Relaxed crystal structures

HgZn3Se4 (Pmn21), relaxed in HSEsol:
{"group": "Pmn2_1", "cell": {"a": 8.114, "b": 7.02, "c": 6.663}, "sites": [["Hg", "2a", 0, 0.165, 0], ["Zn", "2a", 0, 0.827, 0.4962], ["Zn", "4b", 0.2495, 0.3355, 0.4945], ["Se", "2a", 0, 0.1618, 0.3941], ["Se", "2a", 0, 0.8129, 0.8629], ["Se", "4b", 0.2377, 0.6588, 0.3615]]}

Hg7Zn24GeSe32 (Cm), relaxed in HSEsol:
{"group": "Cm", "cell": {"a": 19.366, "b": 16.228, "c": 13.332, "beta": 133.45}, "sites": [["Hg", "2a", 0, 0, 0], ["Hg", "2a", 0.0013, 0, 0.5006], ["Hg", "2a", 0.5003, 0, 0.4993], ["Hg", "4b", 0.3346, 0.2498, 0.0838], ["Hg", "4b", 0.3347, 0.2501, 0.5847], ["Zn", "2a", 0.3296, 0, 0.5758], ["Zn", "2a", 0.3314, 0, 0.0806], ["Zn", "2a", 0.8316, 0, 0.0803], ["Zn", "2a", 0.8315, 0, 0.5793], ["Zn", "4b", 0.0045, 0.2498, 0.0026], ["Zn", "4b", 0.0037, 0.2506, 0.5022], ["Zn", "4b", 0.0851, 0.1249, 0.3322], ["Zn", "4b", 0.0852, 0.1247, 0.8324], ["Zn", "4b", 0.0854, 0.3754, 0.3339], ["Zn", "4b", 0.0857, 0.3749, 0.8317], ["Zn", "4b", 0.2483, 0.1258, 0.7454], ["Zn", "4b", 0.2493, 0.1255, 0.2463], ["Zn", "4b", 0.2509, 0.3746, 0.7483], ["Zn", "4b", 0.2518, 0.3741, 0.2492], ["Ge", "2a", 0.499, 0, 0.995], ["Se", "2a", 0.3178, 0, 0.7462], ["Se", "2a", 0.3237, 0, 0.2562], ["Se", "2a", 0.498, 0, 0.6953], ["Se", "2a", 0.4988, 0, 0.1996], ["Se", "2a", 0.8244, 0, 0.7556], ["Se", "2a", 0.8248, 0, 0.2566], ["Se", "2a", 0.9987, 0, 0.1957], ["Se", "2a", 0.9986, 0, 0.6951], ["Se", "4b", 0.0112, 0.2504, 0.1927], ["Se", "4b", 0.0108, 0.2498, 0.6924], ["Se", "4b", 0.0871, 0.132, 0.5177], ["Se", "4b", 0.0879, 0.1309, 0.0186], ["Se", "4b", 0.0892, 0.3687, 0.5211], ["Se", "4b", 0.0912, 0.3666, 0.0202], ["Se", "4b", 0.2464, 0.1194, 0.4266], ["Se", "4b", 0.2468, 0.1185, 0.9275], ["Se", "4b", 0.2469, 0.3812, 0.4279], ["Se", "4b", 0.2475, 0.3815, 0.9282], ["Se", "4b", 0.3373, 0.2493, 0.2837], ["Se", "4b", 0.3371, 0.2496, 0.7843]]}

PbHg7Zn24Se32 (Cm), relaxed in HSEsol:
{"group": "Cm", "cell": {"a": 19.406, "b": 16.277, "c": 13.352, "beta": 133.43}, "sites": [["Pb", "2a", 0, 0, 0], ["Hg", "2a", 0.0023, 0, 0.5086], ["Hg", "2a", 0.501, 0, 0.0086], ["Hg", "2a", 0.5034, 0, 0.5079], ["Hg", "4b", 0.3362, 0.2502, 0.0916], ["Hg", "4b", 0.3364, 0.25, 0.5928], ["Zn", "2a", 0.3335, 0, 0.0891], ["Zn", "2a", 0.3335, 0, 0.587], ["Zn", "2a", 0.8294, 0, 0.5796], ["Zn", "2a", 0.8316, 0, 0.0893], ["Zn", "4b", 0.0052, 0.2483, 0.5101], ["Zn", "4b", 0.0067, 0.2524, 0.011], ["Zn", "4b", 0.0865, 0.3747, 0.3399], ["Zn", "4b", 0.0866, 0.3756, 0.8398], ["Zn", "4b", 0.0877, 0.1254, 0.3445], ["Zn", "4b", 0.0886, 0.1263, 0.8387], ["Zn", "4b", 0.2471, 0.373, 0.7508], ["Zn", "4b", 0.2502, 0.3744, 0.2532], ["Zn", "4b", 0.254, 0.1253, 0.7574], ["Zn", "4b", 0.2563, 0.1272, 0.2604], ["Se", "2a", 0.0002, 0, 0.217], ["Se", "2a", 0.3262, 0, 0.2649], ["Se", "2a", 0.3265, 0, 0.7633], ["Se", "2a", 0.5005, 0, 0.2047], ["Se", "2a", 0.5003, 0, 0.7022], ["Se", "2a", 0.8063, 0, 0.737], ["Se", "2a", 0.8254, 0, 0.2662], ["Se", "2a", 0.9998, 0, 0.7057], ["Se", "4b", 0.012, 0.2507, 0.6995], ["Se", "4b", 0.0128, 0.2493, 0.2006], ["Se", "4b", 0.0866, 0.3669, 0.5234], ["Se", "4b", 0.0892, 0.371, 0.0258], ["Se", "4b", 0.092, 0.131, 0.532], ["Se", "4b", 0.0996, 0.1424, 0.0306], ["Se", "4b", 0.2475, 0.3798, 0.4334], ["Se", "4b", 0.2484, 0.3815, 0.9357], ["Se", "4b", 0.2486, 0.1188, 0.4361], ["Se", "4b", 0.2506, 0.1184, 0.9368], ["Se", "4b", 0.3391, 0.2508, 0.7927], ["Se", "4b", 0.34, 0.2522, 0.2924]]}

SrHg7Zn24Se32 (Cm), relaxed in HSEsol:
{"group": "Cm", "cell": {"a": 19.413, "b": 16.297, "c": 13.341, "beta": 133.39}, "sites": [["Sr", "2a", 0, 0, 0], ["Hg", "2a", 0.0022, 0, 0.5161], ["Hg", "2a", 0.5002, 0, 0.0153], ["Hg", "2a", 0.5033, 0, 0.5142], ["Hg", "4b", 0.3359, 0.2501, 0.0976], ["Hg", "4b", 0.3359, 0.2499, 0.5991], ["Zn", "2a", 0.3332, 0, 0.0957], ["Zn", "2a", 0.3333, 0, 0.5931], ["Zn", "2a", 0.828, 0, 0.5853], ["Zn", "2a", 0.832, 0, 0.0966], ["Zn", "4b", 0.005, 0.2478, 0.5165], ["Zn", "4b", 0.0071, 0.2534, 0.018], ["Zn", "4b", 0.0861, 0.3746, 0.3462], ["Zn", "4b", 0.0859, 0.3758, 0.8459], ["Zn", "4b", 0.0867, 0.1245, 0.3501], ["Zn", "4b", 0.0891, 0.1274, 0.8461], ["Zn", "4b", 0.246, 0.3727, 0.7567], ["Zn", "4b", 0.25, 0.3745, 0.2594], ["Zn", "4b", 0.2541, 0.1253, 0.7637], ["Zn", "4b", 0.257, 0.128, 0.2678], ["Se", "2a", 0.3258, 0, 0.2716], ["Se", "2a", 0.3263, 0, 0.7697], ["Se", "2a", 0.5001, 0, 0.2116], ["Se", "2a", 0.4999, 0, 0.7083], ["Se", "2a", 0.8038, 0, 0.7414], ["Se", "2a", 0.8257, 0, 0.2737], ["Se", "2a", 0.9994, 0, 0.2194], ["Se", "2a", 0.9996, 0, 0.7147], ["Se", "4b", 0.0114, 0.2509, 0.7055], ["Se", "4b", 0.0125, 0.2492, 0.2071], ["Se", "4b", 0.0858, 0.3665, 0.5294], ["Se", "4b", 0.089, 0.3719, 0.0324], ["Se", "4b", 0.0919, 0.1307, 0.5388], ["Se", "4b", 0.1013, 0.1449, 0.0385], ["Se", "4b", 0.247, 0.3796, 0.4396], ["Se", "4b", 0.2482, 0.1188, 0.4426], ["Se", "4b", 0.2479, 0.3816, 0.9424], ["Se", "4b", 0.2506, 0.1184, 0.9432], ["Se", "4b", 0.3392, 0.251, 0.7996], ["Se", "4b", 0.3404, 0.2527, 0.2992]]}

Hg7Zn24SiSe32 (Cm), relaxed in HSEsol:
{"group": "Cm", "cell": {"a": 19.344, "b": 16.212, "c": 13.324, "beta": 133.42}, "sites": [["Hg", "2a", 0, 0, 0], ["Hg", "2a", 0.0009, 0, 0.5016], ["Hg", "2a", 0.4998, 0, 0.499], ["Hg", "4b", 0.3345, 0.2495, 0.0846], ["Hg", "4b", 0.3345, 0.2503, 0.5853], ["Zn", "2a", 0.3289, 0, 0.5759], ["Zn", "2a", 0.3324, 0, 0.0815], ["Zn", "2a", 0.8314, 0, 0.0805], ["Zn", "2a", 0.8311, 0, 0.5798], ["Zn", "4b", 0.0034, 0.2504, 0.5026], ["Zn", "4b", 0.0039, 0.2507, 0.003], ["Zn", "4b", 0.0848, 0.1249, 0.3327], ["Zn", "4b", 0.0852, 0.1247, 0.8332], ["Zn", "4b", 0.0852, 0.3751, 0.8325], ["Zn", "4b", 0.0847, 0.3759, 0.3337], ["Zn", "4b", 0.2485, 0.1253, 0.7461], ["Zn", "4b", 0.2491, 0.1256, 0.2467], ["Zn", "4b", 0.2503, 0.3746, 0.7487], ["Zn", "4b", 0.2507, 0.3746, 0.249], ["Si", "2a", 0.498, 0, 0.9922], ["Se", "2a", 0.3201, 0, 0.7494], ["Se", "2a", 0.3233, 0, 0.2559], ["Se", "2a", 0.4976, 0, 0.6954], ["Se", "2a", 0.4991, 0, 0.1983], ["Se", "2a", 0.8241, 0, 0.7563], ["Se", "2a", 0.8246, 0, 0.2571], ["Se", "2a", 0.9985, 0, 0.1958], ["Se", "2a", 0.9983, 0, 0.6961], ["Se", "4b", 0.0107, 0.2499, 0.6933], ["Se", "4b", 0.011, 0.2505, 0.1935], ["Se", "4b", 0.0871, 0.1317, 0.5185], ["Se", "4b", 0.0876, 0.1316, 0.0191], ["Se", "4b", 0.089, 0.3694, 0.0199], ["Se", "4b", 0.0888, 0.3685, 0.5214], ["Se", "4b", 0.2463, 0.1195, 0.4272], ["Se", "4b", 0.2468, 0.1183, 0.9281], ["Se", "4b", 0.2465, 0.3813, 0.4283], ["Se", "4b", 0.2471, 0.3813, 0.9289], ["Se", "4b", 0.3366, 0.2498, 0.284], ["Se", "4b", 0.3367, 0.2496, 0.7846]]}

Hg7Zn24GeSe32 (Cm), relaxed in HSE06:
{"group": "Cm", "cell": {"a": 19.61, "b": 16.421, "c": 13.5, "beta": 133.44}, "sites": [["Hg", "2a", 0, 0, 0], ["Hg", "2a", 0.0012, 0, 0.501], ["Hg", "2a", 0.5003, 0, 0.4983], ["Hg", "4b", 0.3345, 0.2496, 0.0841], ["Hg", "4b", 0.3346, 0.2502, 0.5848], ["Zn", "2a", 0.3296, 0, 0.5758], ["Zn", "2a", 0.3311, 0, 0.0812], ["Zn", "2a", 0.8313, 0, 0.5794], ["Zn", "2a", 0.8315, 0, 0.0807], ["Zn", "4b", 0.0035, 0.2503, 0.5027], ["Zn", "4b", 0.0046, 0.2503, 0.0029], ["Zn", "4b", 0.0848, 0.125, 0.3324], ["Zn", "4b", 0.0852, 0.1247, 0.8329], ["Zn", "4b", 0.0854, 0.3751, 0.3349], ["Zn", "4b", 0.0855, 0.3751, 0.8316], ["Zn", "4b", 0.2484, 0.1256, 0.7457], ["Zn", "4b", 0.2491, 0.1256, 0.2468], ["Zn", "4b", 0.2512, 0.3743, 0.249], ["Zn", "4b", 0.251, 0.3746, 0.7491], ["Ge", "2a", 0.4989, 0, 0.9974], ["Se", "2a", 0.3189, 0, 0.7475], ["Se", "2a", 0.3234, 0, 0.2566], ["Se", "2a", 0.4978, 0, 0.6943], ["Se", "2a", 0.4987, 0, 0.2019], ["Se", "2a", 0.8244, 0, 0.756], ["Se", "2a", 0.8249, 0, 0.2572], ["Se", "2a", 0.9985, 0, 0.1956], ["Se", "2a", 0.9984, 0, 0.6953], ["Se", "4b", 0.0109, 0.2505, 0.1928], ["Se", "4b", 0.0106, 0.2498, 0.6928], ["Se", "4b", 0.0872, 0.1319, 0.5183], ["Se", "4b", 0.0879, 0.1311, 0.019], ["Se", "4b", 0.0894, 0.3683, 0.5222], ["Se", "4b", 0.0905, 0.3678, 0.0198], ["Se", "4b", 0.2462, 0.1195, 0.427], ["Se", "4b", 0.2467, 0.1184, 0.9277], ["Se", "4b", 0.2466, 0.3812, 0.4279], ["Se", "4b", 0.2474, 0.3814, 0.9288], ["Se", "4b", 0.337, 0.2494, 0.2838], ["Se", "4b", 0.3372, 0.2496, 0.7845]]}

MgHg7Zn24Se32 (Cm), relaxed in HSEsol:
{"group": "Cm", "cell": {"a": 19.336, "b": 16.203, "c": 13.311, "beta": 133.5}, "sites": [["Mg", "2a", 0, 0, 0], ["Hg", "2a", 0.0008, 0, 0.4989], ["Hg", "2a", 0.5012, 0, 0.4983], ["Hg", "2a", 0.501, 0, 0.9987], ["Hg", "4b", 0.3347, 0.2501, 0.0821], ["Hg", "4b", 0.3348, 0.2499, 0.5824], ["Zn", "2a", 0.3314, 0, 0.5805], ["Zn", "2a", 0.3315, 0, 0.0804], ["Zn", "2a", 0.8317, 0, 0.0798], ["Zn", "2a", 0.8326, 0, 0.5828], ["Zn", "4b", 0.0041, 0.25, 0.5032], ["Zn", "4b", 0.0046, 0.2494, 0.0038], ["Zn", "4b", 0.0846, 0.124, 0.8359], ["Zn", "4b", 0.085, 0.1246, 0.334], ["Zn", "4b", 0.0852, 0.3752, 0.3351], ["Zn", "4b", 0.0853, 0.3754, 0.8354], ["Zn", "4b", 0.2497, 0.1251, 0.25], ["Zn", "4b", 0.2499, 0.1253, 0.7501], ["Zn", "4b", 0.2508, 0.3747, 0.2511], ["Zn", "4b", 0.251, 0.3749, 0.7513], ["Se", "2a", 0.3244, 0, 0.8899], ["Se", "2a", 0.3249, 0, 0.3905], ["Se", "2a", 0.4986, 0, 0.2987], ["Se", "2a", 0.4985, 0, 0.7989], ["Se", "2a", 0.8247, 0, 0.3914], ["Se", "2a", 0.828, 0, 0.8923], ["Se", "2a", 0.9986, 0, 0.2994], ["Se", "2a", 0.9986, 0, 0.8052], ["Se", "4b", 0.0111, 0.2498, 0.3266], ["Se", "4b", 0.0111, 0.2501, 0.8268], ["Se", "4b", 0.0866, 0.1283, 0.1515], ["Se", "4b", 0.0882, 0.1313, 0.6557], ["Se", "4b", 0.0886, 0.3683, 0.155], ["Se", "4b", 0.089, 0.3688, 0.6554], ["Se", "4b", 0.2472, 0.1188, 0.0637], ["Se", "4b", 0.2466, 0.1187, 0.5629], ["Se", "4b", 0.2471, 0.3813, 0.5636], ["Se", "4b", 0.2473, 0.3816, 0.0638], ["Se", "4b", 0.3368, 0.2496, 0.3871], ["Se", "4b", 0.3371, 0.2498, 0.8874]]}

Hg7CdZn24Se32 (Cm), relaxed in HSEsol:
{"group": "Cm", "cell": {"a": 19.35, "b": 16.219, "c": 13.319, "beta": 133.5}, "sites": [["Hg", "2a", 0, 0, 0], ["Hg", "2a", 0.0002, 0, 0.5002], ["Hg", "2a", 0.5001, 0, 0.0002], ["Hg", "4b", 0.1663, 0.25, 0.4164], ["Hg", "4b", 0.1663, 0.25, 0.9163], ["Cd", "2a", 0.5006, 0, 0.5018], ["Zn", "2a", 0.1698, 0, 0.4212], ["Zn", "2a", 0.1697, 0, 0.9212], ["Zn", "2a", 0.6693, 0, 0.421], ["Zn", "2a", 0.6698, 0, 0.9212], ["Zn", "4b", 0.2506, 0.1254, 0.2532], ["Zn", "4b", 0.2507, 0.1253, 0.7533], ["Zn", "4b", 0.2505, 0.3747, 0.2532], ["Zn", "4b", 0.2507, 0.3747, 0.7533], ["Zn", "4b", 0.416, 0.1244, 0.1687], ["Zn", "4b", 0.4158, 0.1248, 0.668], ["Zn", "4b", 0.4158, 0.3753, 0.1684], ["Zn", "4b", 0.4158, 0.3753, 0.6684], ["Zn", "4b", 0.4964, 0.25, 0.498], ["Zn", "4b", 0.4967, 0.2499, 0.9982], ["Se", "2a", 0.0026, 0, 0.3054], ["Se", "2a", 0.0025, 0, 0.8054], ["Se", "2a", 0.1764, 0, 0.2445], ["Se", "2a", 0.1765, 0, 0.7446], ["Se", "2a", 0.5025, 0, 0.3069], ["Se", "2a", 0.5025, 0, 0.8053], ["Se", "2a", 0.6764, 0, 0.2447], ["Se", "2a", 0.6761, 0, 0.7441], ["Se", "4b", 0.1639, 0.25, 0.2168], ["Se", "4b", 0.1638, 0.25, 0.7166], ["Se", "4b", 0.254, 0.1187, 0.0729], ["Se", "4b", 0.2541, 0.1187, 0.573], ["Se", "4b", 0.254, 0.3813, 0.073], ["Se", "4b", 0.254, 0.3813, 0.573], ["Se", "4b", 0.4124, 0.1313, 0.9815], ["Se", "4b", 0.4124, 0.3687, 0.4813], ["Se", "4b", 0.4124, 0.3686, 0.9814], ["Se", "4b", 0.4127, 0.1307, 0.4813], ["Se", "4b", 0.4899, 0.25, 0.3081], ["Se", "4b", 0.49, 0.25, 0.8081]]}

CaHg7Zn24Se32 (Cm), relaxed in HSEsol:
{"group": "Cm", "cell": {"a": 19.389, "b": 16.265, "c": 13.335, "beta": 133.44}, "sites": [["Ca", "2a", 0, 0, 0], ["Hg", "2a", 0.0014, 0, 0.5091], ["Hg", "2a", 0.5002, 0, 0.0081], ["Hg", "2a", 0.502, 0, 0.5078], ["Hg", "4b", 0.3351, 0.2501, 0.091], ["Hg", "4b", 0.3351, 0.2499, 0.5922], ["Zn", "2a", 0.3321, 0, 0.0883], ["Zn", "2a", 0.3322, 0, 0.5866], ["Zn", "2a", 0.8289, 0, 0.582], ["Zn", "2a", 0.8315, 0, 0.089], ["Zn", "4b", 0.0043, 0.2488, 0.5098], ["Zn", "4b", 0.0059, 0.252, 0.0108], ["Zn", "4b", 0.0853, 0.3749, 0.3395], ["Zn", "4b", 0.0853, 0.3756, 0.8395], ["Zn", "4b", 0.0858, 0.1246, 0.3421], ["Zn", "4b", 0.0872, 0.1264, 0.8398], ["Zn", "4b", 0.2473, 0.3736, 0.7517], ["Zn", "4b", 0.2499, 0.3746, 0.2538], ["Zn", "4b", 0.2523, 0.1253, 0.7562], ["Zn", "4b", 0.254, 0.1272, 0.2585], ["Se", "2a", 0.3251, 0, 0.2646], ["Se", "2a", 0.3253, 0, 0.7631], ["Se", "2a", 0.4991, 0, 0.2039], ["Se", "2a", 0.4991, 0, 0.7022], ["Se", "2a", 0.8131, 0, 0.7481], ["Se", "2a", 0.8249, 0, 0.2657], ["Se", "2a", 0.9987, 0, 0.2084], ["Se", "2a", 0.9989, 0, 0.7057], ["Se", "4b", 0.011, 0.2506, 0.6994], ["Se", "4b", 0.0117, 0.2495, 0.2003], ["Se", "4b", 0.0866, 0.3674, 0.5243], ["Se", "4b", 0.0886, 0.3706, 0.0262], ["Se", "4b", 0.0902, 0.131, 0.53], ["Se", "4b", 0.0953, 0.1384, 0.0296], ["Se", "4b", 0.2474, 0.1188, 0.4355], ["Se", "4b", 0.2467, 0.3803, 0.4339], ["Se", "4b", 0.2472, 0.3816, 0.9354], ["Se", "4b", 0.2488, 0.1184, 0.936], ["Se", "4b", 0.338, 0.2506, 0.7924], ["Se", "4b", 0.3387, 0.2516, 0.2918]]}

Hg7Zn24SnSe32 (Cm), relaxed in HSEsol:
{"group": "Cm", "cell": {"a": 19.387, "b": 16.266, "c": 13.334, "beta": 133.35}, "sites": [["Hg", "2a", 0, 0, 0], ["Hg", "2a", 0.0026, 0, 0.4993], ["Hg", "2a", 0.5009, 0, 0.5014], ["Hg", "4b", 0.3349, 0.25, 0.0825], ["Hg", "4b", 0.3355, 0.2498, 0.5844], ["Zn", "2a", 0.3275, 0, 0.5706], ["Zn", "2a", 0.3322, 0, 0.081], ["Zn", "2a", 0.8325, 0, 0.0806], ["Zn", "2a", 0.8328, 0, 0.5791], ["Zn", "4b", 0.0037, 0.2522, 0.5011], ["Zn", "4b", 0.0054, 0.248, 0.0025], ["Zn", "4b", 0.0855, 0.1253, 0.3314], ["Zn", "4b", 0.0855, 0.1243, 0.8312], ["Zn", "4b", 0.0864, 0.3753, 0.3347], ["Zn", "4b", 0.0874, 0.3738, 0.8315], ["Zn", "4b", 0.2456, 0.1273, 0.7419], ["Zn", "4b", 0.2491, 0.1255, 0.2441], ["Zn", "4b", 0.2525, 0.3747, 0.7483], ["Zn", "4b", 0.2553, 0.373, 0.2525], ["Sn", "2a", 0.4967, 0, 0.9846], ["Se", "2a", 0.3034, 0, 0.7265], ["Se", "2a", 0.325, 0, 0.2575], ["Se", "2a", 0.4983, 0, 0.6984], ["Se", "2a", 0.4998, 0, 0.203], ["Se", "2a", 0.8254, 0, 0.2568], ["Se", "2a", 0.8255, 0, 0.7552], ["Se", "2a", 0.9994, 0, 0.1963], ["Se", "2a", 0.9994, 0, 0.6937], ["Se", "4b", 0.0112, 0.2496, 0.6914], ["Se", "4b", 0.0116, 0.2508, 0.1923], ["Se", "4b", 0.0852, 0.1336, 0.5146], ["Se", "4b", 0.088, 0.1294, 0.0173], ["Se", "4b", 0.0906, 0.3695, 0.5226], ["Se", "4b", 0.098, 0.3592, 0.0234], ["Se", "4b", 0.2463, 0.1203, 0.4243], ["Se", "4b", 0.2474, 0.1184, 0.9273], ["Se", "4b", 0.2479, 0.3811, 0.4284], ["Se", "4b", 0.249, 0.3817, 0.928], ["Se", "4b", 0.3379, 0.2492, 0.7842], ["Se", "4b", 0.3387, 0.248, 0.2835]]}
